Relaxed structures from a DFT study of interstitial Cl in amorphous In-Ga-Zn oxide (In:Ga:Zn = 2:1:1)

They can include metastable forms and reference structures, such as a clean host or a free molecule. Learned potentials proposed many of the starting structures, and made any amorphous part.

A periodic cell (ClGa18In36O99Zn18, charge -1), relaxed in r2SCAN:
172
Lattice="12.9428 0 0 0 12.9428 0 0 0 12.9428" pbc="T T T"
O 8.744 11.616 0.025
O 9.152 4.008 0.113
O 7.02 8.874 0.135
O 1.83 2.666 0.186
In 12.376 9.285 0.513
O 2.425 12.526 0.456
O 10.072 0.972 0.618
O 10.007 8.684 0.682
Zn 5.51 10.062 0.699
In 3.613 1.349 0.817
Zn 7.036 7.115 0.842
O 12.226 2.948 0.86
In 1.398 6.304 0.898
Zn 8.511 9.915 0.924
In 4.953 4.925 1.091
O 3.682 9.515 1.228
O 11.221 11.252 1.267
O 6.072 11.746 1.392
Zn 2.63 11.162 1.788
Ga 0.875 2.912 1.931
Ga 8.766 4.566 1.88
O 12.438 7.701 1.941
Zn 9.389 12.362 1.918
In 7.074 2.063 2.009
O 10.761 5.184 1.99
O 5.499 6.871 2.034
O 0.843 10.272 2.035
In 10.817 2.101 2.163
O 6.75 4.21 2.202
O 8.313 6.387 2.197
In 10.312 7.242 2.224
O 0.959 4.735 2.257
O 5.061 1.739 2.38
Ga 12.41 11.511 2.623
O 2.371 2.025 2.7
O 8.988 2.922 2.751
O 3.724 4.751 2.754
O 2.284 7.095 2.752
O 8.444 10.625 2.807
O 7.802 0.306 2.911
In 4.134 8.189 2.957
O 0.353 0.054 3.143
Ga 6.759 11.57 3.078
In 0.908 8.612 3.284
O 10.559 0.359 3.386
O 12.442 2.707 3.443
O 5.481 9.814 3.431
O 3.119 12.103 3.411
Zn 12.034 4.652 3.517
Ga 2.084 5.343 3.624
In 6.425 5.829 3.655
Ga 2.035 0.565 3.789
In 4.207 3.042 3.795
O 11.689 10.492 3.951
O 10.137 7.877 4.228
In 9.636 10.055 4.49
In 8.865 0.919 4.636
O 0.378 5.773 4.579
O 2.794 9.226 4.574
O 5.014 7.167 4.674
In 12.155 0.95 4.79
In 4.167 10.951 4.822
O 6.063 12.074 4.755
Zn 6.196 8.694 4.932
O 5.461 4.38 5.029
O 2.685 4.372 5.089
O 7.298 2.251 5.242
Zn 11.664 7.195 5.22
O 0.199 8.539 5.15
Cl 10.52 4.861 5.279
O 7.707 5.704 5.321
O 1.306 1.319 5.386
O 4.081 1.727 5.407
Zn 5.843 0.942 5.485
O 7.946 9.15 5.467
Zn 8.793 7.307 5.644
O 8.827 11.919 5.604
Ga 12.473 10.296 5.719
O 10.447 1.62 5.806
Ga 7.077 3.985 5.894
O 12.597 12.155 6.049
In 4.17 5.767 6.168
Ga 2.116 8.629 6.253
O 5.401 9.89 6.337
Ga 0.692 5.683 6.419
O 10.798 9.84 6.36
O 3.104 11.904 6.37
In 2.5 2.768 6.472
O 2.242 6.761 6.473
Zn 1.373 12.651 6.643
In 7.18 10.976 6.653
O 12.189 6.717 7.038
Zn 10.208 11.515 7.023
O 0.863 9.803 7.108
O 5.95 12.88 7.362
O 0.924 4.176 7.507
O 5.361 6.925 7.501
Ga 9.992 1.643 7.568
O 3.702 4.187 7.626
O 8.909 7.54 7.617
O 6.878 4.308 7.725
Ga 4.086 12.758 7.663
Ga 5.036 8.756 7.809
O 3.232 8.956 7.784
O 2.708 1.156 7.93
Zn 12.659 8.35 7.928
O 8.189 1.761 8.019
O 8.683 10.753 8.212
O 10.439 12.932 8.211
O 10.445 3.226 8.301
In 7.256 6.416 8.291
Zn 5.234 3.617 8.649
Zn 10.592 6.471 8.696
Ga 9.201 9.053 8.726
Ga 6.838 0.83 8.815
Zn 2.301 4.842 8.822
O 6.457 9.235 8.81
O 0.011 1.645 8.921
Zn 8.557 3.603 8.856
O 10.995 8.59 8.976
In 2.125 10.298 8.966
O 3.902 11.549 8.994
In 12.24 3.706 9.161
O 8.967 5.489 9.325
O 0.416 11.505 9.328
O 5.432 1.838 9.408
Ga 1.773 1.48 9.493
O 12.175 5.735 9.582
O 0.857 8.583 9.601
In 11.886 0.037 9.697
Zn 9.072 12.119 9.773
O 1.561 3.185 10.298
O 2.442 5.902 10.349
O 6.675 6.736 10.269
In 12.236 9.883 10.293
O 7.312 12.741 10.254
O 4.689 4.225 10.472
O 10.679 11.221 10.524
O 8.739 8.813 10.582
O 7.76 3.307 10.707
O 2.344 0.403 10.815
O 10.062 0.722 10.79
In 0.515 6.851 10.815
In 6.564 8.993 10.869
In 4.16 12.104 10.945
In 4.748 6.229 11.051
O 11.363 3.337 11.185
O 4.546 8.245 11.201
O 2.563 10.691 11.175
In 8.056 5.346 11.312
In 5.853 2.512 11.429
O 11.759 8.272 11.636
In 2.815 4.071 11.75
O 5.674 10.807 11.719
O 12.713 0.346 11.752
Ga 9.935 8.091 11.797
In 9.237 2.196 11.94
Ga 1.319 12.112 11.9
In 0.097 2.365 11.962
O 4.965 0.623 12.149
O 9.73 6.319 12.107
O 0.031 10.757 12.131
In 2.991 8.993 12.244
O 0.207 5.41 12.38
In 10.795 12.267 12.393
In 6.895 12.486 12.451
O 6.354 5.667 12.598
O 1.272 8.018 12.646
In 11.175 4.821 12.761
O 7.323 1.643 12.88
O 4.47 3.171 12.912
O 3.324 5.791 12.901

A periodic cell (ClGa18In36O99Zn18, charge -1), relaxed in HSE06:
172
Lattice="12.9428 0 0 0 12.9428 0 0 0 12.9428" pbc="T T T"
O 8.732 11.634 0.036
O 9.175 3.996 0.104
O 1.829 2.67 0.157
O 7.012 8.879 0.151
O 2.44 12.525 0.446
In 12.382 9.277 0.514
O 10.066 0.979 0.63
O 9.979 8.663 0.693
Zn 5.505 10.07 0.715
In 3.617 1.351 0.803
O 12.231 2.931 0.852
In 1.43 6.281 0.878
Zn 7.024 7.114 0.852
Zn 8.511 9.927 0.931
In 4.96 4.906 1.087
O 3.677 9.511 1.232
O 11.228 11.249 1.249
O 6.082 11.752 1.399
Zn 2.622 11.163 1.789
Ga 0.874 2.915 1.912
Ga 8.778 4.574 1.863
Zn 9.383 12.382 1.929
In 7.073 2.072 2.006
O 10.767 5.196 1.973
O 5.49 6.853 2.04
O 12.417 7.735 1.956
O 0.838 10.266 2.051
In 10.814 2.115 2.16
O 6.748 4.208 2.193
O 0.972 4.734 2.244
O 8.319 6.38 2.188
In 10.311 7.242 2.234
O 5.059 1.758 2.363
Ga 12.403 11.498 2.616
O 2.366 2.017 2.664
O 8.989 2.936 2.729
O 3.724 4.734 2.74
O 2.291 7.091 2.736
O 8.449 10.651 2.82
O 7.797 0.335 2.929
In 4.14 8.179 2.961
O 0.334 0.051 3.126
Ga 6.773 11.6 3.08
In 0.922 8.595 3.27
O 10.546 0.394 3.389
O 12.439 2.707 3.428
O 5.461 9.807 3.433
O 3.1 12.103 3.416
Zn 12.043 4.655 3.512
Ga 2.089 5.339 3.614
In 6.422 5.815 3.646
Ga 2.014 0.568 3.753
In 4.211 3.043 3.786
O 11.654 10.532 3.958
O 10.136 7.882 4.229
In 9.635 10.055 4.496
In 8.873 0.926 4.65
O 0.395 5.777 4.569
O 2.807 9.218 4.577
O 5.027 7.157 4.666
In 12.156 0.95 4.776
In 4.168 10.949 4.807
O 6.057 12.072 4.751
Zn 6.184 8.705 4.935
O 5.465 4.384 5.019
O 2.698 4.382 5.08
O 0.202 8.576 5.121
Zn 11.681 7.216 5.213
O 7.314 2.251 5.263
Cl 10.538 4.877 5.273
O 7.718 5.691 5.286
O 1.317 1.342 5.352
O 4.098 1.76 5.404
Zn 5.846 0.946 5.493
O 7.946 9.16 5.452
Zn 8.781 7.31 5.647
O 8.816 11.928 5.611
Ga 12.474 10.316 5.71
O 10.46 1.59 5.823
Ga 7.079 3.993 5.884
O 12.639 12.166 6.019
In 4.175 5.772 6.16
Ga 2.121 8.638 6.254
Ga 0.706 5.693 6.41
O 5.413 9.898 6.352
O 10.809 9.857 6.359
O 3.132 11.909 6.35
In 2.513 2.781 6.457
O 2.254 6.771 6.455
In 7.183 10.979 6.632
Zn 1.41 12.682 6.598
O 12.214 6.732 7.021
Zn 10.179 11.508 7.041
O 0.86 9.794 7.106
O 5.944 12.883 7.373
O 0.932 4.179 7.489
O 5.367 6.932 7.483
Ga 10.004 1.631 7.583
O 3.709 4.194 7.614
O 8.86 7.549 7.626
O 6.885 4.316 7.714
Ga 4.085 12.745 7.664
Ga 5.033 8.757 7.815
O 3.23 8.969 7.792
O 2.698 1.153 7.91
Zn 12.631 8.365 7.93
O 8.204 1.748 8.039
O 8.657 10.743 8.215
O 10.451 12.922 8.233
O 10.455 3.216 8.304
In 7.239 6.412 8.306
Zn 5.238 3.628 8.647
Zn 10.585 6.477 8.741
Ga 9.164 9.044 8.747
Ga 6.839 0.83 8.82
Zn 2.303 4.814 8.83
Zn 8.562 3.598 8.858
O 6.424 9.214 8.856
O 0.006 1.642 8.968
O 10.963 8.584 8.988
In 2.102 10.285 8.975
O 3.864 11.562 9.002
In 12.24 3.703 9.161
O 8.954 5.489 9.325
O 0.395 11.476 9.35
O 5.449 1.852 9.41
Ga 1.78 1.471 9.485
O 12.191 5.729 9.568
O 0.829 8.579 9.61
In 11.893 0.024 9.718
Zn 9.08 12.128 9.784
O 1.608 3.176 10.273
O 6.663 6.714 10.274
In 12.22 9.874 10.316
O 7.322 12.753 10.263
O 2.437 5.891 10.355
O 4.696 4.231 10.475
O 8.719 8.804 10.603
O 10.682 11.229 10.554
O 7.761 3.307 10.723
O 2.329 0.381 10.802
O 10.073 0.735 10.814
In 0.523 6.841 10.81
In 6.547 8.986 10.898
In 4.146 12.09 10.951
In 4.751 6.218 11.073
O 11.416 3.349 11.178
O 2.571 10.672 11.175
In 8.048 5.343 11.306
O 4.553 8.22 11.267
In 5.854 2.503 11.422
In 2.834 4.051 11.732
O 11.743 8.279 11.653
O 5.667 10.812 11.725
O 12.71 0.329 11.768
Ga 9.923 8.081 11.815
Ga 1.319 12.099 11.901
In 9.21 2.182 11.959
In 0.1 2.343 11.958
O 4.958 0.616 12.131
O 9.73 6.302 12.078
O 0.061 10.727 12.138
In 2.985 8.993 12.257
O 0.187 5.443 12.389
In 10.778 12.282 12.406
In 6.883 12.482 12.45
O 6.359 5.661 12.604
In 11.179 4.817 12.747
O 1.286 7.999 12.651
O 7.308 1.636 12.884
O 4.477 3.16 12.897
O 3.332 5.753 12.897
